Relaxed structures from a DFT study of one N2 molecule in amorphous ZrO2

They can include metastable forms, forms that only their symmetry keeps from distorting, and reference structures, such as a clean host or a free molecule. Many lattices were held, and may come from another functional. Learned potentials proposed many of the starting structures, and made any amorphous part.

A cell of the film with one added N2 (2 N, 72 O and 36 Zr atoms), relaxed in r2SCAN+rVV10:
110
Lattice="11.0391 -0.1077 0.1213 -0.1052 10.7822 0.0279 0.1221 0.0259 10.953" pbc="T T T"
Zr 2.395 5.261 0.269
O 8.224 1.666 0.443
O 10.966 1.47 0.617
O 2.62 3.364 0.712
Zr 7.691 3.722 0.735
O 5.71 2.91 0.854
O 6.089 0.102 1.021
O 8.96 8.391 0.968
Zr 5.43 6.261 1.35
O 1.916 10.128 1.526
Zr 1.655 1.477 1.635
O 0.839 5.574 1.573
Zr 10.671 7.384 1.586
Zr 7.286 9.308 1.631
O 3.81 1.207 1.727
O 3.417 6.305 1.729
Zr 4.033 9.844 1.698
O 9.435 3.565 1.823
O 5.459 8.295 1.828
O 7.18 5.269 1.9
Zr 9.507 1.481 2.171
Zr 5.77 1.569 2.465
O 1.345 7.821 2.454
O 9.557 6.165 2.713
O 8.322 10.602 2.733
O 0.102 0.637 2.914
O 7.545 2.329 2.943
O 1.461 3.044 3.014
Zr 10.756 4.45 3.13
O 10.346 8.784 3.233
O 7.541 8.172 3.385
O 3.415 8.769 3.371
O 5.382 10.381 3.422
O 5.625 6.366 3.493
Zr 2.526 6.583 3.565
Zr 1.215 9.527 3.647
Zr 7.845 6.19 3.928
O 10.11 2.656 3.991
O 3.593 4.697 4.041
O 4.801 1.896 4.228
Zr 5.373 8.283 4.24
O 2.168 0.762 4.283
O 0.866 5.594 4.303
Zr 2.965 2.83 4.49
Zr 8.959 9.554 4.537
O 6.785 4.462 4.69
Zr 8.193 3.02 4.815
O 9.339 4.93 4.831
Zr 0.245 1.457 5.048
O 9.025 0.858 5.087
O 3.88 6.953 5.123
O 1.527 7.93 5.053
O 6.816 9.551 5.316
O -0.001 10.095 5.334
Zr 5.395 0.247 5.454
Zr 5.081 5.268 5.511
O 9.116 7.541 5.497
O 6.475 6.982 5.709
O 1.508 2.958 5.87
Zr 10.841 6.383 5.889
O 6.712 1.743 6.014
O 4.38 9.213 6.116
O 4.069 3.528 6.301
O 8.875 3.04 6.652
O 1.653 5.839 6.709
O 8.822 9.732 6.737
Zr 2.827 7.652 6.778
O 4.367 0.817 7.116
Zr 7.312 8.301 7.06
Zr 8.472 1.015 7.179
O 10.704 1.034 7.181
O 0.693 8.02 7.344
O 6.314 4.482 7.455
O 4.107 5.993 7.49
Zr 2.461 4.195 7.586
Zr 10.65 9.69 7.604
Zr 5.445 2.49 7.71
O 10.162 5.571 7.703
O 6.669 10.35 7.854
Zr 8.453 4.345 8.156
O 7.689 6.58 8.283
O 5.619 8.036 8.326
O 2.852 9.038 8.375
O 7.269 2.18 8.55
Zr 4.724 9.89 8.492
O 1.393 2.928 8.598
O 9.644 8.295 8.746
O 4.085 3.406 8.943
Zr 5.695 5.965 8.924
O 9.174 0.344 9.029
O 9.617 2.991 9.021
Zr 0.224 6.819 8.98
O 0.6 10.54 9.087
O 1.927 5.709 9.302
Zr 11.005 1.648 9.383
O 5.268 0.985 9.514
O 7.401 4.576 9.935
Zr 7.347 0.616 10.023
Zr 8.374 7.604 10.13
Zr 2.013 9.745 10.272
O 7.401 9.443 10.434
O 2.51 1.048 10.504
N 0.405 4.185 10.628
O 4.553 5.438 10.592
O 9.932 6.408 10.614
O 0.987 8.035 10.612
O 4.032 9.502 10.608
Zr 4.115 2.297 10.663
N 10.329 4.16 10.728
O 6.532 6.967 10.684

A cell of the film with one added N2 (2 N, 72 O and 36 Zr atoms), relaxed in r2SCAN+rVV10:
110
Lattice="11.0391 -0.1077 0.1213 -0.1052 10.7822 0.0279 0.1221 0.0259 10.953" pbc="T T T"
O 0.188 8.955 0.237
Zr 2.44 5.323 0.333
Zr 8.023 3.649 0.4
O -0.008 1.515 0.518
N 9.863 5.258 0.539
O 8.227 1.543 0.556
O 2.492 3.311 0.557
O 5.901 2.892 0.713
O 6.154 -0.023 0.891
N 10.548 6.073 0.877
O 8.633 7.676 1.024
Zr 5.556 6.132 1.209
Zr 7.292 9.162 1.503
O 3.961 1.274 1.607
Zr 1.786 1.459 1.563
O 3.548 6.428 1.623
Zr 4.116 9.828 1.59
O 2.088 10.185 1.619
O 5.507 8.217 1.737
O 9.618 3.394 1.809
O 7.368 5.169 1.762
O 1.32 5.258 2.001
Zr 10.426 8.18 2.057
Zr 9.653 1.355 2.262
Zr 5.955 1.569 2.289
O 8.897 10.096 2.446
O 1.221 7.874 2.507
O 0.375 0.515 3.067
O 7.753 1.884 3.102
O 1.532 2.837 3.114
Zr 10.835 4.362 3.241
O 9.864 6.436 3.192
O 3.475 8.687 3.249
O 5.687 6.284 3.34
O 5.465 10.355 3.273
Zr 2.456 6.483 3.425
O 7.47 8.191 3.389
Zr 7.79 6.085 3.823
O 3.637 4.627 3.904
Zr 1.608 9.627 3.886
O 5.046 2.055 4.007
O 10.167 2.548 4.062
Zr 5.33 8.198 4.14
O 10.521 8.775 4.135
O 2.936 0.581 4.315
Zr 3.133 2.77 4.373
O 0.89 5.455 4.516
O 6.742 4.349 4.595
O 9.174 4.731 4.606
Zr 8.679 9.483 4.597
Zr 8.167 2.93 4.851
O 3.853 6.812 5.03
O 1.683 7.826 4.968
O 9.066 0.693 5.096
Zr 5.042 0.267 5.233
Zr 0.287 1.458 5.196
Zr 5.08 5.183 5.431
Zr 10.678 6.767 5.417
O 6.616 9.585 5.364
O 8.698 7.493 5.481
O 6.295 6.927 5.641
O 0.75 10.359 5.712
O 1.661 2.823 5.899
O 4.139 9.196 5.867
O 6.637 1.587 6.016
O 4.158 3.391 6.179
O 8.84 2.978 6.738
Zr 2.873 7.598 6.723
O 8.881 9.601 6.802
O 10.021 5.61 7.049
O 0.492 8.025 6.964
Zr 7.098 8.294 6.981
O 4.346 0.724 7.118
O 1.644 5.846 7.141
Zr 8.395 0.896 7.171
O 10.583 1.142 7.214
Zr 2.469 4.025 7.446
O 6.354 4.442 7.395
O 4.069 5.794 7.402
Zr 5.494 2.397 7.656
Zr 10.777 9.759 7.669
Zr 8.486 4.487 8.15
O 5.284 7.984 8.101
O 6.667 10.213 8.056
O 7.555 6.692 8.159
O 2.659 9.015 8.329
Zr 0.127 6.611 8.441
Zr 4.56 9.885 8.501
O 7.279 2.109 8.572
O 1.131 3.261 8.683
O 3.988 3.298 8.783
Zr 5.628 5.886 8.844
O 0.774 0.014 9.012
O 10.01 8.28 8.983
O 9.194 0.471 9.051
O 5.239 0.984 9.516
Zr 10.869 1.795 9.486
O 9.52 5.819 9.48
O 9.44 3.258 9.643
O 7.188 4.632 9.825
O 1.56 6.271 9.864
Zr 7.318 0.549 10.018
Zr 8.422 7.483 9.977
Zr 1.867 9.823 10.336
O 7.73 9.407 10.42
O 2.598 1.02 10.485
O 6.412 7.04 10.502
O 3.961 9.441 10.542
Zr 4.191 2.424 10.636
O 4.558 5.192 10.558

A cell of the film with one added N2 (2 N, 72 O and 36 Zr atoms), relaxed in r2SCAN+rVV10:
110
Lattice="11.2034 0.2248 0.1488 0.2225 10.8164 -0.2101 0.1479 -0.2102 11.0925" pbc="T T T"
Zr 3.062 7.894 0.078
O 2.465 1.571 0.361
O 1.157 3.819 0.384
Zr 0.258 2.031 0.515
Zr 3.256 3.772 0.465
O 5.361 4.349 0.535
O 9.336 0.919 0.723
N 4.902 1.106 0.657
Zr 0.644 5.757 0.704
O 6.849 7.362 0.693
O 6.814 9.986 0.729
Zr 8.46 3.284 0.943
O 9.671 5.433 0.907
O 2.782 5.489 1.375
O 10.823 9.898 1.452
O 1.589 7.627 1.628
O 4.399 7.543 1.718
Zr 5.804 5.846 1.766
O 9.116 7.837 1.914
O 10.093 2.868 2.083
O 7.54 4.671 2.154
Zr 3.111 1.038 2.35
O 0.847 1.082 2.42
O 3.661 3.042 2.392
Zr 7.317 8.825 2.36
Zr 9.689 0.776 2.745
O 7.76 1.831 2.654
O 11.182 6.22 2.811
Zr 11.076 8.462 2.827
O 2.964 9.983 2.766
Zr 8.994 5.949 2.923
Zr 2.87 6.784 3.146
O 7.076 6.856 3.216
O 5.043 0.476 3.289
O 8.412 10.266 3.399
O 4.709 5.512 3.454
O 10.93 10.158 3.943
O 6.179 8.901 4.124
Zr 6.747 1.238 4.247
O 2.147 5.121 4.233
Zr 4.333 9.795 4.236
O 2.69 1.661 4.306
O 1.288 7.678 4.304
O 9.79 7.71 4.389
Zr 0.889 0.591 4.526
Zr 3.66 3.678 4.501
O 9.715 4.922 4.539
O 10.245 1.778 4.581
O 3.89 7.794 4.61
O 5.478 2.836 4.764
Zr 0.264 5.813 4.854
Zr 5.735 6.862 4.925
O 7.821 2.661 5.419
O 2.509 10.111 5.367
Zr 9.259 9.507 5.453
O 7.214 5.625 5.591
Zr 9.702 3.291 5.809
O 4.789 0.225 6.006
O 4.65 5.123 5.963
O 7.483 0.067 6.077
O 0.292 4.129 6.092
O 0.973 1.491 6.347
Zr 6.428 3.894 6.348
O 3.253 2.914 6.479
Zr 1.485 8.605 6.53
O 10.915 10.204 6.48
O 0.419 6.803 6.592
O 8.526 8.191 6.685
Zr 2.969 0.885 6.881
O 5.774 7.382 6.915
O 8.487 4.418 7.296
Zr 7.829 6.539 7.485
O 2.967 7.769 7.494
Zr 6.094 0.334 7.605
Zr 1.587 3.502 7.561
O 10.118 2.513 7.773
O 2.427 5.294 7.781
O 1.985 10.278 7.795
O 6.317 2.303 7.909
Zr 4.248 6.238 7.876
Zr 11.104 0.78 8.243
O 6.075 4.986 8.181
O 4.172 0.386 8.501
O 0.366 8.45 8.49
Zr 0.698 6.444 8.649
O 1.847 1.814 8.66
O 9.635 6.241 8.818
Zr 9.603 4.092 9.046
O 0.349 4.407 9.011
O 6.799 10.083 9.047
O 9.697 10.814 9.003
O 7.347 7.245 9.279
O 4.075 3.613 9.654
Zr 6.102 3.578 9.665
O 4.69 6.991 9.817
Zr 2.634 -0.112 9.881
O 0.498 0.313 10.159
O 2.073 6.279 10.221
O 7.966 4.579 10.274
Zr 6.138 8.485 10.294
Zr 10.982 9.45 10.46
Zr 8.029 0.061 10.589
O 7.453 2.064 10.58
O 10.122 2.865 10.571
O 8.997 8.859 10.557
O 1.91 9.089 10.562
O 4.335 9.461 10.568
N 5.278 1.407 10.783
Zr 8.889 6.805 10.753
O 10.976 7.234 10.815

A cell of the film with one added N2 (2 N, 72 O and 36 Zr atoms), relaxed in r2SCAN+rVV10:
110
Lattice="11.2034 0.2248 0.1488 0.2225 10.8164 -0.2101 0.1479 -0.2102 11.0925" pbc="T T T"
Zr 3.057 7.89 0.075
O 2.583 1.571 0.384
O 1.189 3.822 0.357
O 5.311 4.494 0.427
Zr 0.309 2.062 0.549
Zr 3.28 3.762 0.476
Zr 0.654 5.768 0.692
O 6.868 7.352 0.693
O 6.81 9.954 0.724
O 8.941 1.027 0.859
Zr 8.436 3.218 0.852
O 9.704 5.423 0.859
N 5.272 1.519 1.169
N 6.181 2.163 1.22
O 2.759 5.527 1.359
O 10.743 9.992 1.414
O 1.57 7.671 1.615
O 4.407 7.561 1.704
Zr 5.812 5.867 1.752
O 9.131 7.827 1.897
O 10.068 2.886 2.039
O 7.545 4.64 2.088
Zr 3.171 1.043 2.359
O 0.886 1.147 2.411
O 3.615 3.095 2.41
Zr 7.328 8.829 2.364
Zr 9.636 0.819 2.797
O 11.185 6.236 2.79
Zr 11.055 8.508 2.794
O 2.914 10.026 2.816
Zr 9.007 5.908 2.865
O 7.811 1.832 2.984
Zr 2.851 6.785 3.132
O 7.11 6.841 3.206
O 5.042 0.435 3.318
O 4.708 5.517 3.431
O 8.429 10.203 3.457
O 10.954 10.187 3.937
O 6.172 8.888 4.118
O 2.13 5.136 4.233
O 2.726 1.681 4.313
O 1.283 7.699 4.279
Zr 4.31 9.774 4.259
Zr 6.72 1.166 4.433
O 9.828 7.722 4.386
Zr 0.926 0.617 4.503
Zr 3.658 3.706 4.506
O 9.704 4.925 4.51
O 10.286 1.82 4.585
O 3.891 7.784 4.591
O 5.477 2.845 4.755
Zr 0.243 5.85 4.836
Zr 5.755 6.86 4.894
O 2.519 10.134 5.394
O 7.813 2.618 5.546
Zr 9.293 9.492 5.475
O 7.223 5.629 5.584
Zr 9.681 3.311 5.804
O 4.635 5.162 5.931
O 4.814 0.226 6.015
O 7.72 10.835 5.95
O 0.259 4.168 6.105
O 1.001 1.508 6.342
Zr 6.403 3.906 6.337
O 3.257 2.936 6.489
Zr 1.474 8.634 6.539
O 10.925 10.234 6.506
O 0.454 6.811 6.586
O 8.607 8.161 6.713
Zr 2.978 0.903 6.899
O 5.817 7.406 6.881
O 8.464 4.43 7.327
O 3.021 7.831 7.419
Zr 1.575 3.513 7.534
Zr 7.824 6.541 7.482
Zr 6.071 0.344 7.656
O 6.194 2.329 7.788
O 10.124 2.516 7.756
O 2.447 5.301 7.806
Zr 4.25 6.307 7.812
O 1.995 10.3 7.827
O 6.014 4.99 8.166
Zr 11.145 0.821 8.274
O 4.176 0.39 8.526
O 0.405 8.427 8.474
Zr 0.683 6.415 8.639
O 1.811 1.837 8.662
O 9.645 6.223 8.826
Zr 9.602 4.07 9.047
O 0.353 4.383 9.022
O 6.771 9.977 9.014
O 9.793 10.778 9.078
O 7.334 7.19 9.296
Zr 6.089 3.544 9.593
O 4.128 3.229 9.719
O 4.656 7.026 9.774
Zr 2.684 -0.092 9.929
O 0.522 0.332 10.239
O 7.35 1.95 10.182
O 2.068 6.279 10.206
O 7.982 4.489 10.3
Zr 6.12 8.459 10.311
Zr 11.013 9.428 10.426
Zr 7.99 0.004 10.518
O 10.11 2.777 10.547
O 9.008 8.84 10.524
O 1.928 9.086 10.544
O 4.348 9.494 10.635
Zr 8.897 6.805 10.745
O 10.986 7.247 10.808

A cell of the film with one added N2 (2 N, 72 O and 36 Zr atoms), relaxed in r2SCAN+rVV10:
110
Lattice="11.2034 0.2248 0.1488 0.2225 10.8164 -0.2101 0.1479 -0.2102 11.0925" pbc="T T T"
Zr 3.013 8.007 0.12
O 1.158 3.786 0.203
O 2.548 1.536 0.375
O 5.19 4.551 0.45
Zr 0.23 2.038 0.462
Zr 3.226 3.703 0.54
O 9.217 0.928 0.705
Zr 0.631 5.732 0.725
O 6.803 7.4 0.7
O 6.771 10.012 0.721
Zr 8.377 3.25 0.905
O 9.661 5.446 0.894
O 10.754 9.905 1.414
O 2.571 5.35 1.606
O 1.545 7.647 1.627
O 4.329 7.475 1.7
Zr 5.771 5.89 1.767
O 9.064 7.858 1.901
O 10.05 2.833 2.022
O 7.495 4.672 2.105
Zr 3.178 0.911 2.294
O 0.823 0.984 2.356
O 3.656 2.96 2.415
Zr 7.265 8.856 2.357
O 3.046 9.828 2.629
Zr 9.641 0.776 2.717
O 7.738 1.866 2.683
O 11.106 6.306 2.825
Zr 11.014 8.484 2.804
N 0.733 3.711 2.885
Zr 8.949 5.959 2.899
O 5.083 0.429 3.165
Zr 2.805 6.812 3.175
O 7.055 6.867 3.228
O 8.368 10.275 3.384
O 4.681 5.523 3.464
N 0.91 3.074 3.783
O 10.888 10.179 3.925
O 6.121 8.901 4.118
Zr 6.707 1.264 4.242
Zr 4.278 9.804 4.22
O 2.803 1.378 4.29
O 1.21 7.736 4.323
O 2.178 5.281 4.439
O 9.725 7.75 4.401
Zr 0.835 0.614 4.488
Zr 3.656 3.732 4.505
O 9.646 4.944 4.528
O 10.126 1.759 4.575
O 3.849 7.815 4.661
O 5.43 2.85 4.785
Zr 0.193 5.882 4.888
Zr 5.699 6.877 4.918
O 2.429 10.072 5.338
O 7.759 2.703 5.43
Zr 9.203 9.535 5.433
O 7.17 5.675 5.651
Zr 9.634 3.307 5.805
O 7.437 0.097 6.04
O 4.762 0.245 5.96
O 4.634 5.142 5.957
O 0.206 4.175 6.101
O 0.914 1.499 6.298
O 3.15 2.925 6.385
Zr 6.38 3.924 6.391
Zr 1.369 8.633 6.521
O 10.854 10.219 6.471
O 0.353 6.796 6.632
O 8.468 8.25 6.71
Zr 2.91 0.886 6.81
O 5.696 7.442 6.915
O 8.412 4.427 7.325
Zr 1.509 3.52 7.542
Zr 7.812 6.592 7.509
Zr 6.05 0.325 7.578
O 2.691 7.675 7.671
O 10.116 2.565 7.764
O 1.932 10.295 7.763
O 6.315 2.277 7.902
O 2.524 5.191 7.89
Zr 4.237 6.31 7.872
Zr 11.05 0.802 8.234
O 5.917 4.949 8.239
O 4.127 0.354 8.431
O 1.79 1.827 8.61
O 11.444 8.704 8.61
Zr 0.856 6.525 8.696
O 9.525 6.267 8.839
Zr 9.568 4.143 9.042
O 0.311 4.518 8.966
O 6.747 10.06 9.012
O 9.408 0.062 9.216
O 7.252 7.221 9.303
Zr 6.02 3.489 9.698
O 4.108 3.082 9.796
O 4.601 7.137 9.787
Zr 2.646 -0.062 9.853
O 0.473 0.339 10.149
O 7.927 4.463 10.301
O 2.14 6.239 10.335
Zr 6.084 8.524 10.294
Zr 10.914 9.479 10.42
O 10.047 2.835 10.532
O 8.939 8.869 10.528
O 1.868 9.106 10.461
Zr 7.907 0.077 10.598
Zr 8.864 6.843 10.75
O 4.308 9.587 10.674
O 7.101 1.98 10.766
O 10.99 7.25 10.794

A cell of the film with one added N2 (2 N, 72 O and 36 Zr atoms), relaxed in r2SCAN+rVV10:
110
Lattice="11.2034 0.2248 0.1488 0.2225 10.8164 -0.2101 0.1479 -0.2102 11.0925" pbc="T T T"
Zr 3.115 7.989 0.095
O 2.681 1.541 0.427
O 1.266 3.77 0.362
O 5.325 4.558 0.437
Zr 3.349 3.706 0.538
Zr 0.281 2.053 0.587
Zr 0.767 5.757 0.632
Zr 8.579 3.415 0.663
O 9.961 5.391 0.669
O 6.824 7.546 0.707
O 9.364 1.052 0.778
O 6.889 10.087 0.797
O 7.75 5.239 1.373
O 2.81 5.458 1.44
O 10.797 9.909 1.452
O 1.642 7.655 1.617
Zr 5.79 6.008 1.698
O 4.394 7.619 1.769
O 9.18 7.752 1.875
O 10.001 3.056 2.057
Zr 3.247 1.026 2.375
O 0.828 1.155 2.392
O 3.783 3.029 2.427
Zr 7.379 8.819 2.379
Zr 9.676 0.76 2.804
Zr 9.128 5.885 2.804
O 11.252 6.196 2.761
Zr 11.121 8.46 2.802
O 7.79 1.48 2.902
N 6.497 3.505 2.911
O 2.857 10.055 2.864
O 5.04 0.402 3.235
Zr 2.869 6.734 3.155
O 7.147 6.786 3.226
N 7.344 4.078 3.363
O 4.745 5.535 3.435
O 8.567 10.035 3.499
O 11.039 10.139 3.96
O 6.192 8.876 4.088
Zr 4.314 9.725 4.24
O 2.733 1.7 4.293
O 2.165 5.083 4.282
O 1.327 7.658 4.288
O 9.892 7.652 4.388
Zr 0.967 0.596 4.486
Zr 6.699 1.07 4.463
Zr 3.703 3.685 4.545
O 9.756 4.92 4.518
O 10.309 1.786 4.56
O 3.906 7.759 4.651
Zr 0.272 5.828 4.864
Zr 5.782 6.827 4.907
O 5.44 2.684 4.971
O 2.56 10.104 5.407
O 7.831 2.608 5.471
Zr 9.346 9.433 5.463
O 7.213 5.612 5.653
Zr 9.721 3.288 5.772
O 4.696 5.112 5.94
O 7.753 10.799 5.92
O 4.858 0.166 5.978
O 0.273 4.16 6.149
O 1.034 1.47 6.33
Zr 6.44 3.872 6.419
O 3.285 2.905 6.501
Zr 1.476 8.651 6.548
O 10.94 10.21 6.519
O 0.469 6.815 6.597
O 8.561 8.136 6.681
Zr 3.008 0.879 6.888
O 5.78 7.414 6.911
O 8.529 4.433 7.263
Zr 7.871 6.528 7.532
Zr 1.629 3.51 7.553
O 2.839 7.727 7.644
Zr 6.132 0.295 7.653
O 10.182 2.515 7.723
O 2.58 5.238 7.808
O 2.022 10.301 7.825
O 6.404 2.248 7.937
Zr 4.307 6.32 7.883
O 6.006 4.94 8.224
Zr 11.144 0.804 8.294
O 4.232 0.336 8.491
O 0.355 8.497 8.468
Zr 0.868 6.521 8.648
O 1.881 1.825 8.655
O 9.676 6.285 8.807
Zr 9.741 4.162 8.928
O 0.478 4.496 9.025
O 6.899 10.107 9.08
O 9.534 0.038 9.319
O 7.363 7.203 9.333
Zr 6.111 3.486 9.687
O 4.184 3.115 9.777
O 4.733 7.123 9.809
Zr 2.72 -0.051 9.923
O 8.069 4.43 10.051
O 0.58 0.361 10.234
O 2.219 6.298 10.23
Zr 6.202 8.568 10.308
O 10.184 2.817 10.432
Zr 11.001 9.463 10.446
O 1.964 9.119 10.517
O 9.01 8.863 10.599
Zr 8.031 0.106 10.724
O 4.41 9.568 10.694
O 7.214 2.026 10.799
Zr 8.935 6.785 10.791
O 11.066 7.291 10.776

A cell of the film (72 O and 36 Zr atoms), relaxed in r2SCAN+rVV10:
108
Lattice="11.2034 0.2248 0.1488 0.2225 10.8164 -0.2101 0.1479 -0.2102 11.0925" pbc="T T T"
Zr 3.059 7.927 0.076
O 2.647 1.556 0.377
O 1.186 3.796 0.35
Zr 0.253 2.058 0.532
Zr 3.29 3.735 0.501
O 5.294 4.496 0.461
Zr 0.662 5.752 0.693
O 6.86 7.377 0.694
O 6.799 9.99 0.732
O 9.221 0.955 0.759
Zr 8.4 3.226 0.912
O 9.692 5.45 0.863
O 2.723 5.462 1.43
O 10.804 9.932 1.438
O 1.59 7.652 1.619
O 4.387 7.548 1.713
Zr 5.81 5.879 1.761
O 9.132 7.836 1.905
O 10.064 2.895 2.062
O 7.535 4.666 2.107
Zr 3.188 1.037 2.341
O 0.853 1.118 2.376
O 3.744 3.039 2.389
Zr 7.333 8.833 2.354
O 7.761 1.848 2.726
Zr 9.677 0.796 2.756
O 11.19 6.224 2.798
Zr 11.076 8.48 2.809
O 2.908 10.023 2.81
Zr 9.011 5.926 2.879
Zr 2.854 6.774 3.138
O 5.04 0.458 3.203
O 7.109 6.852 3.22
O 4.714 5.522 3.448
O 8.425 10.26 3.399
O 10.948 10.174 3.939
O 6.177 8.903 4.098
Zr 4.322 9.782 4.229
Zr 6.735 1.235 4.275
O 2.703 1.697 4.276
O 2.144 5.123 4.252
O 1.287 7.684 4.296
O 9.81 7.72 4.385
Zr 0.926 0.608 4.483
Zr 3.669 3.698 4.505
O 9.705 4.929 4.526
O 10.276 1.804 4.565
O 3.896 7.795 4.609
O 5.481 2.832 4.781
Zr 0.253 5.831 4.849
Zr 5.749 6.858 4.907
O 7.825 2.646 5.448
Zr 9.271 9.503 5.449
O 2.518 10.118 5.376
O 7.21 5.622 5.61
Zr 9.703 3.298 5.8
O 4.653 5.141 5.947
O 4.8 0.24 5.965
O 7.484 0.047 6.065
O 0.283 4.145 6.088
O 0.986 1.483 6.325
Zr 6.427 3.891 6.367
O 3.252 2.92 6.476
Zr 1.457 8.63 6.532
O 10.896 10.21 6.499
O 0.432 6.8 6.597
O 8.548 8.182 6.689
Zr 2.969 0.888 6.88
O 5.783 7.405 6.899
O 8.481 4.423 7.312
Zr 1.574 3.502 7.55
Zr 7.838 6.544 7.49
O 2.909 7.76 7.517
Zr 6.097 0.307 7.595
O 10.154 2.538 7.767
O 2.476 5.261 7.822
Zr 4.261 6.28 7.839
O 1.982 10.289 7.807
O 6.366 2.261 7.902
O 6.008 4.946 8.195
Zr 11.107 0.792 8.262
O 4.188 0.362 8.48
O 0.341 8.462 8.479
O 1.835 1.82 8.649
Zr 0.743 6.463 8.655
O 9.632 6.245 8.829
O 0.363 4.43 9.023
O 6.805 10.033 9.018
Zr 9.613 4.102 9.051
O 9.479 0.036 9.264
O 7.335 7.208 9.293
O 4.12 3.242 9.723
Zr 6.077 3.502 9.673
O 4.67 7.048 9.784
Zr 2.686 -0.083 9.899
O 0.524 0.342 10.202
O 2.105 6.269 10.237
O 7.964 4.451 10.279
Zr 6.131 8.487 10.294
Zr 10.977 9.475 10.444
O 1.92 9.1 10.522
Zr 7.949 0.059 10.618
O 10.069 2.81 10.553
O 8.99 8.869 10.559
O 4.353 9.51 10.63
O 7.128 1.959 10.744
Zr 8.91 6.835 10.748
O 11.003 7.261 10.805
